Relaxed structures from a DFT study of these cases:
- tetrakis(dimethylamido)titanium adsorbed on bare Mo(110)
- the reaction Ti(NMe2)4 → C8H23N4Ti* + H* (by C-H scission; Ti(NMe2)4 = tetrakis(dimethylamido)titanium) on bare Mo(110)
- the reaction Ti(NMe2)4 → Ti(NMe2)3* + NMe2* (Ti(NMe2)4 = tetrakis(dimethylamido)titanium) on bare Mo(110)

They can include metastable forms and reference structures, such as a clean host or a free molecule. Learned potentials proposed many of the starting structures, and made any amorphous part.

A slab (C8H24Mo64N4Ti), relaxed in r2SCAN+rVV10 with the first 32 atoms held:
101
Lattice="10.8912 0 0 -3.6304 10.2683 0 0 0 27.5" pbc="T T F"
Mo 0.908 1.284 6
Mo 3.63 1.284 6
Mo 6.353 1.284 6
Mo 9.076 1.284 6
Mo 0 3.851 6
Mo 2.723 3.851 6
Mo 5.446 3.851 6
Mo 8.168 3.851 6
Mo -0.908 6.418 6
Mo 1.815 6.418 6
Mo 4.538 6.418 6
Mo 7.261 6.418 6
Mo -1.815 8.985 6
Mo 0.908 8.985 6
Mo 3.63 8.985 6
Mo 6.353 8.985 6
Mo 0 0 8.223
Mo 2.723 0 8.223
Mo 5.446 0 8.223
Mo 8.168 0 8.223
Mo -0.908 2.567 8.223
Mo 1.815 2.567 8.223
Mo 4.538 2.567 8.223
Mo 7.261 2.567 8.223
Mo -1.815 5.134 8.223
Mo 0.908 5.134 8.223
Mo 3.63 5.134 8.223
Mo 6.353 5.134 8.223
Mo -2.723 7.701 8.223
Mo 0 7.701 8.223
Mo 2.723 7.701 8.223
Mo 5.446 7.701 8.223
Mo 0.912 1.279 10.442
Mo 8.167 3.851 10.447
Mo -0.882 6.4 10.441
Mo 4.543 6.415 10.442
Mo 0.906 8.984 10.447
Mo 6.351 8.986 10.444
Mo 3.624 1.287 10.455
Mo 6.355 1.282 10.458
Mo 9.077 1.281 10.454
Mo -0.019 3.862 10.459
Mo 2.7 3.866 10.467
Mo 5.44 3.856 10.454
Mo 1.799 6.432 10.459
Mo 7.283 6.406 10.465
Mo -1.796 8.969 10.465
Mo 3.632 8.984 10.454
Mo 9.964 2.535 12.544
Mo -2.708 7.69 12.542
Mo 2.746 7.731 12.545
Mo 2.71 0.013 12.573
Mo 5.445 0.021 12.571
Mo 1.827 2.539 12.581
Mo 4.553 2.556 12.586
Mo 7.24 2.559 12.57
Mo 3.661 5.133 12.58
Mo 6.337 5.143 12.573
Mo 5.454 7.725 12.569
Mo 4.551 10.259 12.59
Mo 7.244 10.252 12.57
Mo 0.87 5.161 12.745
Mo 9.083 5.103 12.765
Mo 0.029 7.706 12.768
H 2.187 2.83 14.768
H 3.512 4.71 14.76
N 1.387 4.8 14.884
H 0.41 2.919 15.047
N 8.721 5.078 14.988
H 6.607 5.313 15.014
H 2.828 6.355 15.039
N -0.075 8.047 14.991
H -1.029 9.947 15.05
H 9.469 3.1 15.246
Ti -0.327 6.003 15.194
H 7.516 6.825 15.179
H 2.04 8.025 15.244
H -2.131 8.57 15.191
C 1.358 3.396 15.279
C 2.7 5.301 15.272
H 7.723 3.248 15.37
H 1.299 9.611 15.387
C 7.52 5.77 15.458
C -1.14 8.927 15.477
C 8.674 3.747 15.613
C 1.159 8.544 15.619
H 1.569 3.248 16.347
H 2.917 5.153 16.339
H 7.401 5.676 16.545
H -1.092 9.048 16.568
H 8.761 3.828 16.706
H 1.115 8.423 16.711
N -0.135 5.861 17.14
H -1.881 7.06 17.151
H 1.551 4.715 17.651
C -1.186 6.574 17.839
C 0.735 5.258 18.117
H -1.781 5.899 18.476
H -0.779 7.36 18.496
H 0.188 4.55 18.761
H 1.177 6.015 18.786

A slab (C8H24Mo64N4Ti), relaxed in r2SCAN+rVV10 with the first 32 atoms held:
101
Lattice="10.8912 0 0 -3.6304 10.2683 0 0 0 27.5" pbc="T T F"
Mo 0.908 1.284 6
Mo 3.63 1.284 6
Mo 6.353 1.284 6
Mo 9.076 1.284 6
Mo 0 3.851 6
Mo 2.723 3.851 6
Mo 5.446 3.851 6
Mo 8.168 3.851 6
Mo -0.908 6.418 6
Mo 1.815 6.418 6
Mo 4.538 6.418 6
Mo 7.261 6.418 6
Mo -1.815 8.985 6
Mo 0.908 8.985 6
Mo 3.63 8.985 6
Mo 6.353 8.985 6
Mo 0 0 8.223
Mo 2.723 0 8.223
Mo 5.446 0 8.223
Mo 8.168 0 8.223
Mo -0.908 2.567 8.223
Mo 1.815 2.567 8.223
Mo 4.538 2.567 8.223
Mo 7.261 2.567 8.223
Mo -1.815 5.134 8.223
Mo 0.908 5.134 8.223
Mo 3.63 5.134 8.223
Mo 6.353 5.134 8.223
Mo -2.723 7.701 8.223
Mo 0 7.701 8.223
Mo 2.723 7.701 8.223
Mo 5.446 7.701 8.223
Mo 0.925 1.305 10.429
Mo 9.077 1.286 10.445
Mo 5.453 3.832 10.444
Mo 1.796 6.42 10.442
Mo -1.814 8.986 10.449
Mo 3.638 1.276 10.457
Mo 6.387 1.261 10.47
Mo -0.009 3.854 10.456
Mo 2.725 3.855 10.455
Mo 8.165 3.859 10.452
Mo -0.94 6.44 10.469
Mo 4.537 6.415 10.45
Mo 7.231 6.428 10.456
Mo 0.916 8.986 10.453
Mo 3.651 8.961 10.456
Mo 6.356 8.99 10.451
Mo 0.008 0.03 12.521
Mo 3.593 5.083 12.499
Mo 2.738 0.001 12.591
Mo 5.481 0.004 12.577
Mo -0.905 2.581 12.585
Mo 1.806 2.557 12.564
Mo 4.547 2.557 12.585
Mo 7.251 2.59 12.569
Mo 0.893 5.138 12.584
Mo 6.399 5.089 12.611
Mo -1.821 5.172 12.576
Mo 0.026 7.694 12.568
Mo 2.665 7.722 12.604
Mo 5.409 7.652 12.695
Mo 8.259 0.026 12.805
Mo -2.728 7.802 12.798
H 6.619 5.692 14.762
N 5.081 7.152 14.849
H 3.138 8.01 14.768
H 1.596 0.08 14.897
N 8.576 0.312 14.975
H 10.258 1.622 14.951
H 4.961 5.038 15
H 3.175 6.234 15.028
N -2.578 8.287 14.962
H -0.653 9.208 14.953
H 8.674 2.437 15.086
Ti 6.226 8.839 15.067
C 5.642 5.864 15.257
C 3.679 7.182 15.267
C -1.683 9.393 15.322
C 9.252 1.547 15.394
H 8.227 6.236 15.538
H 3.066 9.715 15.487
H 6.799 1.181 15.722
H -1.089 6.985 15.712
C 7.362 0.242 15.81
C -2.168 7.16 15.821
H 5.853 5.796 16.332
H 3.547 7.368 16.341
H -1.602 9.517 16.409
H 9.356 1.6 16.485
H 7.627 0.081 16.865
H 0.105 0.204 16.93
H -2.392 7.376 16.875
N 6.165 8.731 17.03
H 5.023 7.07 17.635
C 6.916 9.796 17.662
C 5.601 7.89 18.053
H 9.91 0.143 18.319
H -3.156 9.404 18.286
H 6.384 7.451 18.694
H 4.934 8.459 18.722

A slab (C8H24Mo64N4Ti), relaxed in r2SCAN+rVV10 with the first 32 atoms held:
101
Lattice="10.8912 0 0 -3.6304 10.2683 0 0 0 27.5" pbc="T T F"
Mo 0.908 1.284 6
Mo 3.63 1.284 6
Mo 6.353 1.284 6
Mo 9.076 1.284 6
Mo 0 3.851 6
Mo 2.723 3.851 6
Mo 5.446 3.851 6
Mo 8.168 3.851 6
Mo -0.908 6.418 6
Mo 1.815 6.418 6
Mo 4.538 6.418 6
Mo 7.261 6.418 6
Mo -1.815 8.985 6
Mo 0.908 8.985 6
Mo 3.63 8.985 6
Mo 6.353 8.985 6
Mo 0 0 8.223
Mo 2.723 0 8.223
Mo 5.446 0 8.223
Mo 8.168 0 8.223
Mo -0.908 2.567 8.223
Mo 1.815 2.567 8.223
Mo 4.538 2.567 8.223
Mo 7.261 2.567 8.223
Mo -1.815 5.134 8.223
Mo 0.908 5.134 8.223
Mo 3.63 5.134 8.223
Mo 6.353 5.134 8.223
Mo -2.723 7.701 8.223
Mo 0 7.701 8.223
Mo 2.723 7.701 8.223
Mo 5.446 7.701 8.223
Mo 3.629 1.284 10.447
Mo 9.075 1.284 10.445
Mo 0.005 3.845 10.443
Mo 7.26 6.419 10.448
Mo -1.789 8.967 10.441
Mo 3.636 8.982 10.443
Mo 0.926 1.266 10.465
Mo 6.356 1.282 10.454
Mo 5.447 3.849 10.458
Mo 8.17 3.848 10.454
Mo 2.717 3.854 10.455
Mo -0.927 6.428 10.459
Mo 1.793 6.433 10.467
Mo 4.533 6.422 10.455
Mo 0.89 8.999 10.459
Mo 6.375 8.972 10.465
Mo 5.469 0.03 12.545
Mo 9.059 5.102 12.545
Mo -3.614 10.258 12.542
Mo 8.178 0.023 12.57
Mo 1.804 2.579 12.573
Mo 4.537 2.588 12.571
Mo 7.276 2.558 12.59
Mo 9.968 2.551 12.57
Mo 0.919 5.105 12.581
Mo 3.647 5.123 12.586
Mo 6.333 5.127 12.571
Mo 2.754 7.7 12.579
Mo 5.431 7.71 12.575
Mo -0.037 7.728 12.746
Mo 2.753 0.004 12.769
Mo 8.178 7.669 12.766
H 1.284 5.397 14.768
H 2.607 7.279 14.76
N 0.482 7.367 14.884
N 2.65 0.346 14.993
H 1.697 2.246 15.044
H -0.493 5.485 15.048
N 7.817 7.643 14.99
H 5.702 7.875 15.016
H 1.922 8.923 15.038
H 4.766 0.326 15.247
H 0.594 0.87 15.189
H 8.565 5.664 15.244
Ti -1.232 8.57 15.196
H 6.609 9.389 15.182
C 0.455 5.963 15.279
C 1.795 7.87 15.272
H 4.023 1.911 15.387
H 6.819 5.812 15.372
C 1.585 1.228 15.475
C 6.614 8.333 15.46
C 3.884 0.844 15.62
C 7.771 6.311 15.613
H 0.667 5.816 16.347
H 2.012 7.723 16.339
H 6.496 8.237 16.548
H 1.633 1.352 16.566
H 3.839 0.723 16.712
H 7.86 6.391 16.706
N -1.038 8.427 17.141
H -2.782 9.629 17.146
H 0.648 7.282 17.654
C -2.091 9.141 17.837
C -0.172 7.82 18.119
H -2.689 8.468 18.473
H -1.683 9.927 18.493
H -0.72 7.108 18.757
H 0.264 8.575 18.793

A slab (C8H24Mo64N4Ti), relaxed in r2SCAN+rVV10 with the first 32 atoms held:
101
Lattice="10.8912 0 0 -3.6304 10.2683 0 0 0 27.5" pbc="T T F"
Mo 0.908 1.284 6
Mo 3.63 1.284 6
Mo 6.353 1.284 6
Mo 9.076 1.284 6
Mo 0 3.851 6
Mo 2.723 3.851 6
Mo 5.446 3.851 6
Mo 8.168 3.851 6
Mo -0.908 6.418 6
Mo 1.815 6.418 6
Mo 4.538 6.418 6
Mo 7.261 6.418 6
Mo -1.815 8.985 6
Mo 0.908 8.985 6
Mo 3.63 8.985 6
Mo 6.353 8.985 6
Mo 0 0 8.223
Mo 2.723 0 8.223
Mo 5.446 0 8.223
Mo 8.168 0 8.223
Mo -0.908 2.567 8.223
Mo 1.815 2.567 8.223
Mo 4.538 2.567 8.223
Mo 7.261 2.567 8.223
Mo -1.815 5.134 8.223
Mo 0.908 5.134 8.223
Mo 3.63 5.134 8.223
Mo 6.353 5.134 8.223
Mo -2.723 7.701 8.223
Mo 0 7.701 8.223
Mo 2.723 7.701 8.223
Mo 5.446 7.701 8.223
Mo 5.438 3.856 10.441
Mo 8.158 3.856 10.449
Mo 1.816 6.417 10.403
Mo 7.261 6.417 10.448
Mo -1.808 8.979 10.441
Mo 6.363 8.979 10.449
Mo 0.919 1.276 10.452
Mo 3.631 1.284 10.451
Mo 6.342 1.291 10.452
Mo 9.076 1.283 10.454
Mo 0.001 3.846 10.458
Mo 2.699 3.866 10.472
Mo -0.884 6.401 10.471
Mo 4.515 6.434 10.47
Mo 0.932 8.968 10.473
Mo 3.629 8.989 10.459
Mo 8.193 0.024 12.525
Mo 9.96 2.543 12.525
Mo 5.425 0.039 12.622
Mo 1.836 2.529 12.62
Mo 4.551 2.577 12.571
Mo 7.24 2.587 12.582
Mo 6.352 5.125 12.578
Mo 9.039 5.142 12.592
Mo 3.602 5.167 12.585
Mo -2.722 7.709 12.578
Mo 0.027 7.67 12.585
Mo 5.483 7.693 12.592
Mo -3.61 10.249 12.582
Mo -0.921 10.256 12.571
Mo 0.907 5.13 12.769
Mo 2.725 7.705 12.767
H 6.328 0.033 14.685
H 0.936 2.534 14.712
N 0.72 4.649 14.894
N 2.91 8.187 14.895
H -1.275 5.375 15.028
H 4.899 7.45 15.044
H 2.464 3.45 15.07
H -1.118 3.601 15.075
H 4.754 9.225 15.069
H 1.169 9.39 15.071
H 4.786 5.388 15.218
H -1.204 7.423 15.241
C 1.391 3.406 15.264
C 2.244 9.436 15.252
C -0.651 4.549 15.395
Ti 1.807 6.423 15.379
C 4.279 8.283 15.399
C 4.458 5.103 16.222
C -0.859 7.727 16.233
H 1.238 3.15 16.322
H 4.522 4.004 16.276
H -0.931 8.825 16.27
H 2.409 9.709 16.304
H -0.683 4.584 16.495
N 3.116 5.563 16.493
N 0.493 7.283 16.483
H 4.307 8.262 16.5
H 5.179 5.511 16.948
H -1.56 7.325 16.982
C 2.673 5.078 17.788
C 0.959 7.797 17.76
H 0.8 8.882 17.822
H 2.824 3.992 17.867
H 2.026 7.61 17.903
H 1.612 5.277 17.951
H 3.239 5.545 18.608
H 0.417 7.339 18.6

A slab (C8H24Mo64N4Ti), relaxed in r2SCAN+rVV10 with the first 32 atoms held:
101
Lattice="10.8912 0 0 -3.6304 10.2683 0 0 0 27.5" pbc="T T F"
Mo 0.908 1.284 6
Mo 3.63 1.284 6
Mo 6.353 1.284 6
Mo 9.076 1.284 6
Mo 0 3.851 6
Mo 2.723 3.851 6
Mo 5.446 3.851 6
Mo 8.168 3.851 6
Mo -0.908 6.418 6
Mo 1.815 6.418 6
Mo 4.538 6.418 6
Mo 7.261 6.418 6
Mo -1.815 8.985 6
Mo 0.908 8.985 6
Mo 3.63 8.985 6
Mo 6.353 8.985 6
Mo 0 0 8.223
Mo 2.723 0 8.223
Mo 5.446 0 8.223
Mo 8.168 0 8.223
Mo -0.908 2.567 8.223
Mo 1.815 2.567 8.223
Mo 4.538 2.567 8.223
Mo 7.261 2.567 8.223
Mo -1.815 5.134 8.223
Mo 0.908 5.134 8.223
Mo 3.63 5.134 8.223
Mo 6.353 5.134 8.223
Mo -2.723 7.701 8.223
Mo 0 7.701 8.223
Mo 2.723 7.701 8.223
Mo 5.446 7.701 8.223
Mo 0.911 1.282 10.422
Mo 6.358 1.281 10.442
Mo 5.455 3.845 10.446
Mo 8.178 3.844 10.446
Mo -0.897 6.415 10.441
Mo 1.813 6.42 10.45
Mo 7.27 6.411 10.447
Mo 0.898 8.992 10.448
Mo 3.621 8.987 10.447
Mo 3.606 1.291 10.469
Mo 9.094 1.272 10.466
Mo 0.024 3.841 10.47
Mo 2.71 3.872 10.47
Mo 4.544 6.418 10.462
Mo -1.836 9 10.46
Mo 6.35 8.976 10.463
Mo 9.059 5.106 12.539
Mo 0.018 7.722 12.548
Mo 5.422 7.68 12.535
Mo 8.127 0.011 12.586
Mo 2.695 0.065 12.608
Mo 4.579 2.53 12.561
Mo 9.996 2.512 12.595
Mo 7.263 2.563 12.585
Mo 3.666 5.131 12.56
Mo 6.364 5.11 12.579
Mo -2.681 7.658 12.601
Mo 2.714 7.731 12.572
Mo 1.819 10.257 12.586
Mo 0.924 5.146 12.711
Mo 7.258 10.233 12.723
Mo 1.777 2.598 12.764
N 1.714 4.135 14.48
H 0.117 5.636 14.473
H 3.844 4.23 14.662
H 7.551 7.611 14.712
N 7.21 9.711 14.921
H -1.862 8.623 15.041
Ti 0.943 1.226 15.125
H 4.22 1.92 15.114
C 0.569 4.762 15.109
H 8.827 0.071 15.175
C 2.927 4.481 15.235
H 5.436 8.583 15.198
H 8.844 2.141 15.34
H -0.249 4.077 15.295
C -2.926 8.508 15.256
H 2.951 5.542 15.504
C 5.875 9.548 15.502
H 4.626 0.343 15.79
N 2.612 0.942 16.032
C 4.019 1.248 15.951
H 0.844 5.304 16.019
H 2.996 3.874 16.147
C 9.245 2.391 16.327
H 7.844 8.228 16.313
N -0.227 2.115 16.411
H 9.03 3.459 16.498
H 5.921 9.57 16.602
H 4.372 1.729 16.877
H 8.678 1.828 17.086
H -0.783 9.416 17.14
C 2.344 0.123 17.206
H -2.36 10.208 17.328
C 0.283 2.618 17.672
H 1.361 2.478 17.75
H 0.075 3.694 17.779
H 2.693 0.619 18.122
H -0.197 2.119 18.529

A slab (C8H24Mo64N4Ti), relaxed in r2SCAN+rVV10 with the first 32 atoms held:
101
Lattice="10.8912 0 0 -3.6304 10.2683 0 0 0 27.5" pbc="T T F"
Mo 0.908 1.284 6
Mo 3.63 1.284 6
Mo 6.353 1.284 6
Mo 9.076 1.284 6
Mo 0 3.851 6
Mo 2.723 3.851 6
Mo 5.446 3.851 6
Mo 8.168 3.851 6
Mo -0.908 6.418 6
Mo 1.815 6.418 6
Mo 4.538 6.418 6
Mo 7.261 6.418 6
Mo -1.815 8.985 6
Mo 0.908 8.985 6
Mo 3.63 8.985 6
Mo 6.353 8.985 6
Mo 0 0 8.223
Mo 2.723 0 8.223
Mo 5.446 0 8.223
Mo 8.168 0 8.223
Mo -0.908 2.567 8.223
Mo 1.815 2.567 8.223
Mo 4.538 2.567 8.223
Mo 7.261 2.567 8.223
Mo -1.815 5.134 8.223
Mo 0.908 5.134 8.223
Mo 3.63 5.134 8.223
Mo 6.353 5.134 8.223
Mo -2.723 7.701 8.223
Mo 0 7.701 8.223
Mo 2.723 7.701 8.223
Mo 5.446 7.701 8.223
Mo 0.891 1.261 10.429
Mo 3.628 1.281 10.446
Mo -0.002 3.849 10.449
Mo 4.539 6.42 10.449
Mo 7.279 6.415 10.442
Mo 3.623 9.002 10.444
Mo 6.32 1.305 10.47
Mo 9.069 1.29 10.457
Mo 2.72 3.846 10.452
Mo 8.16 3.849 10.453
Mo 5.425 3.874 10.456
Mo -0.875 6.394 10.469
Mo 1.845 6.407 10.455
Mo -1.806 8.981 10.457
Mo 0.91 8.976 10.452
Mo 6.351 8.98 10.456
Mo 1.805 2.54 12.521
Mo 5.482 7.752 12.499
Mo 0.008 0.01 12.564
Mo 8.16 0.012 12.585
Mo 7.226 2.561 12.575
Mo 9.972 2.563 12.589
Mo 6.411 5.114 12.604
Mo 9.05 5.141 12.569
Mo -2.708 7.697 12.585
Mo 0.007 7.663 12.576
Mo 2.679 7.746 12.608
Mo 1.825 10.247 12.568
Mo -0.909 10.253 12.585
Mo 3.666 5.185 12.695
Mo 4.444 2.541 12.804
Mo 0.915 5.034 12.801
H 5.933 4.789 14.762
N 4.005 5.678 14.849
H 2.491 7.165 14.765
H 0.163 2.518 14.896
H 2.405 0.985 14.96
N 4.117 2.255 14.974
H -1.189 3.691 14.989
N 0.757 4.566 14.966
H 5.924 6.564 15.034
H 4.16 7.789 15.003
H 3.97 0.131 15.07
Ti 2.844 4.002 15.067
C -0.158 3.478 15.335
C 5.406 5.622 15.267
C 3.465 6.974 15.258
C 3.417 1.034 15.393
H 6.019 3.078 15.477
H 0.886 6.615 15.539
H 5.871 1.35 15.732
H -0.705 5.9 15.713
C 5.332 2.304 15.809
C 0.37 5.702 15.823
H 5.536 5.426 16.339
H 3.256 7.042 16.334
H -0.217 3.346 16.423
H 3.326 0.975 16.485
H 1.687 2.385 16.929
H 5.071 2.484 16.861
H 0.588 5.484 16.877
N 2.908 4.112 17.03
H 4.069 5.759 17.637
C 2.146 3.055 17.662
C 3.482 4.944 18.054
H 2.775 2.431 18.318
H 1.331 3.456 18.287
H 4.144 4.368 18.722
H 2.704 5.39 18.697

A slab (C8H24Mo64N4Ti), relaxed in r2SCAN+rVV10 with the first 32 atoms held:
101
Lattice="10.8912 0 0 -3.6304 10.2683 0 0 0 27.5" pbc="T T F"
Mo 0.908 1.284 6
Mo 3.63 1.284 6
Mo 6.353 1.284 6
Mo 9.076 1.284 6
Mo 0 3.851 6
Mo 2.723 3.851 6
Mo 5.446 3.851 6
Mo 8.168 3.851 6
Mo -0.908 6.418 6
Mo 1.815 6.418 6
Mo 4.538 6.418 6
Mo 7.261 6.418 6
Mo -1.815 8.985 6
Mo 0.908 8.985 6
Mo 3.63 8.985 6
Mo 6.353 8.985 6
Mo 0 0 8.223
Mo 2.723 0 8.223
Mo 5.446 0 8.223
Mo 8.168 0 8.223
Mo -0.908 2.567 8.223
Mo 1.815 2.567 8.223
Mo 4.538 2.567 8.223
Mo 7.261 2.567 8.223
Mo -1.815 5.134 8.223
Mo 0.908 5.134 8.223
Mo 3.63 5.134 8.223
Mo 6.353 5.134 8.223
Mo -2.723 7.701 8.223
Mo 0 7.701 8.223
Mo 2.723 7.701 8.223
Mo 5.446 7.701 8.223
Mo 6.357 1.28 10.443
Mo 5.443 3.848 10.448
Mo 8.167 3.85 10.44
Mo -0.893 6.412 10.443
Mo 1.812 6.428 10.438
Mo 6.352 8.981 10.449
Mo 0.934 1.264 10.457
Mo 3.611 1.299 10.463
Mo 9.096 1.274 10.464
Mo 0.017 3.834 10.47
Mo 2.707 3.865 10.464
Mo 4.551 6.42 10.455
Mo 7.266 6.413 10.453
Mo -1.834 8.994 10.454
Mo 0.888 8.997 10.457
Mo 3.628 8.99 10.45
Mo 9.98 2.536 12.549
Mo 8.163 7.668 12.545
Mo 8.152 0.001 12.569
Mo 4.551 2.575 12.56
Mo 7.257 2.585 12.569
Mo 0.875 5.132 12.65
Mo 3.657 5.134 12.566
Mo 6.374 5.113 12.589
Mo 9.063 5.114 12.574
Mo 0.034 7.658 12.57
Mo 2.725 7.71 12.562
Mo 5.433 7.705 12.565
Mo 1.854 10.263 12.584
Mo 2.719 0.009 12.708
Mo 7.263 10.238 12.738
Mo 1.831 2.596 12.802
N 1.419 4.189 14.487
H 3.521 4.648 14.66
H 1.703 9.962 14.846
N -0.426 9.964 14.852
H 4.564 1.312 15.043
H -0.608 3.819 14.99
N 6.997 10.213 15.011
H 8.555 0.418 15.119
Ti 1.548 0.895 15.085
H 0.338 7.999 15.05
C 2.556 4.777 15.199
H -1.431 8.119 15.158
H 7.557 8.165 15.185
C 4.474 0.255 15.3
H 9.634 1.808 15.277
H 2.391 5.84 15.413
H 5.839 8.484 15.383
C -0.506 8.622 15.427
C 9.522 0.754 15.54
C 0.313 4.178 15.458
C 6.844 8.877 15.601
H 0.115 5.193 15.83
H 2.735 4.258 16.145
H 0.562 3.535 16.316
H 4.611 0.14 16.384
H -0.41 8.647 16.524
H 9.441 0.666 16.632
H 3.869 2.553 16.671
H 6.966 8.902 16.696
N 2.012 1.573 16.86
C 3.159 2.238 17.435
H 0.286 0.574 17.565
C 1.11 1.189 17.93
H 2.858 3.131 18.005
H 3.688 1.579 18.142
H 0.67 2.067 18.429
H 1.634 0.605 18.702

A slab (C8H24Mo64N4Ti), relaxed in r2SCAN+rVV10 with the first 32 atoms held:
101
Lattice="10.8912 0 0 -3.6304 10.2683 0 0 0 27.5" pbc="T T F"
Mo 0.908 1.284 6
Mo 3.63 1.284 6
Mo 6.353 1.284 6
Mo 9.076 1.284 6
Mo 0 3.851 6
Mo 2.723 3.851 6
Mo 5.446 3.851 6
Mo 8.168 3.851 6
Mo -0.908 6.418 6
Mo 1.815 6.418 6
Mo 4.538 6.418 6
Mo 7.261 6.418 6
Mo -1.815 8.985 6
Mo 0.908 8.985 6
Mo 3.63 8.985 6
Mo 6.353 8.985 6
Mo 0 0 8.223
Mo 2.723 0 8.223
Mo 5.446 0 8.223
Mo 8.168 0 8.223
Mo -0.908 2.567 8.223
Mo 1.815 2.567 8.223
Mo 4.538 2.567 8.223
Mo 7.261 2.567 8.223
Mo -1.815 5.134 8.223
Mo 0.908 5.134 8.223
Mo 3.63 5.134 8.223
Mo 6.353 5.134 8.223
Mo -2.723 7.701 8.223
Mo 0 7.701 8.223
Mo 2.723 7.701 8.223
Mo 5.446 7.701 8.223
Mo 0.017 3.847 10.447
Mo -0.916 6.425 10.441
Mo -1.819 8.986 10.445
Mo 0.907 8.982 10.449
Mo 3.637 8.974 10.434
Mo 0.91 1.277 10.455
Mo 3.611 1.295 10.463
Mo 6.333 1.303 10.46
Mo 9.073 1.285 10.453
Mo 2.738 3.828 10.455
Mo 5.422 3.87 10.465
Mo 8.156 3.851 10.45
Mo 1.833 6.402 10.467
Mo 4.539 6.419 10.453
Mo 7.262 6.414 10.454
Mo 6.362 8.982 10.46
Mo 0.903 5.144 12.538
Mo 2.722 0.022 12.628
Mo 8.186 0.005 12.602
Mo 7.261 2.577 12.593
Mo 9.961 2.56 12.568
Mo 6.373 5.13 12.585
Mo 9.049 5.16 12.571
Mo -2.697 7.703 12.601
Mo -0.007 7.692 12.559
Mo 2.715 7.735 12.596
Mo 5.467 7.738 12.551
Mo -3.584 10.243 12.571
Mo 1.859 10.225 12.556
Mo 1.74 2.59 12.742
Mo 3.645 5.151 12.728
Mo 4.512 2.569 12.771
H 8.545 1.66 13.713
C 4.338 0.805 14.362
H 5.157 0.104 14.684
H 3.395 0.35 14.756
N 4.599 2.131 14.882
N 1.199 2.799 14.932
H 3.195 7.532 14.879
H 0.527 4.82 15.015
N 3.698 5.466 14.971
Ti 3.106 3.495 15.149
H 5.766 4.977 15.08
H 6.675 1.802 15.155
H 1.822 6.439 15.234
H -0.74 3.626 15.257
H 5.401 6.698 15.273
H 1.578 0.766 15.432
H -0.125 1.201 15.368
C 2.884 6.597 15.411
C 0.319 3.841 15.47
C 5.047 5.685 15.512
C 0.872 1.564 15.66
C 5.81 2.192 15.708
H 6.017 3.219 15.997
H 3.049 6.826 16.473
H 5.684 1.594 16.615
H 0.44 3.929 16.559
H 5.06 5.563 16.606
H 0.876 1.746 16.741
H 3.579 1.185 17.129
N 3.159 3.249 17.102
H 2.521 5.21 17.536
C 3.394 2.013 17.815
C 2.79 4.284 18.043
H 2.527 1.739 18.437
H 4.255 2.092 18.497
H 1.927 3.984 18.659
H 3.611 4.511 18.743
